Relaxed crystal structures

LiRh2P (Fm-3m), relaxed in r2SCAN:
{"group": "Fm-3m", "cell": {"a": 5.712}, "sites": [["P", "4a", 0, 0, 0], ["Li", "4b", 0.5, 0.5, 0.5], ["Rh", "8c", 0.25, 0.25, 0.25]]}

ThRu2P2 (I4/mmm), relaxed in PBEsol:
{"group": "I4/mmm", "cell": {"a": 4.047, "c": 9.763}, "sites": [["Th", "2a", 0, 0, 0], ["Ru", "4d", 0, 0.5, 0.25], ["P", "4e", 0, 0, 0.3747]]}

LaRuRhP2 (I-4m2), relaxed in r2SCAN:
{"group": "I-4m2", "cell": {"a": 3.946, "c": 11.493}, "sites": [["La", "2a", 0, 0, 0], ["Ru", "2c", 0, 0.5, 0.25], ["Rh", "2d", 0, 0.5, 0.75], ["P", "4e", 0, 0, 0.3576]]}

ThIrP (P3m1), relaxed in r2SCAN:
{"group": "P3m1", "cell": {"a": 4.186, "c": 3.942}, "sites": [["Th", "1a", 0, 0, 0], ["Ir", "1b", "1/3", "2/3", 0.4683], ["P", "1c", "2/3", "1/3", 0.5207]]}

ThIrP (P3m1), relaxed in PBEsol:
{"group": "P3m1", "cell": {"a": 4.161, "c": 3.878}, "sites": [["Th", "1a", 0, 0, 0], ["Ir", "1b", "1/3", "2/3", 0.4709], ["P", "1c", "2/3", "1/3", 0.5235]]}
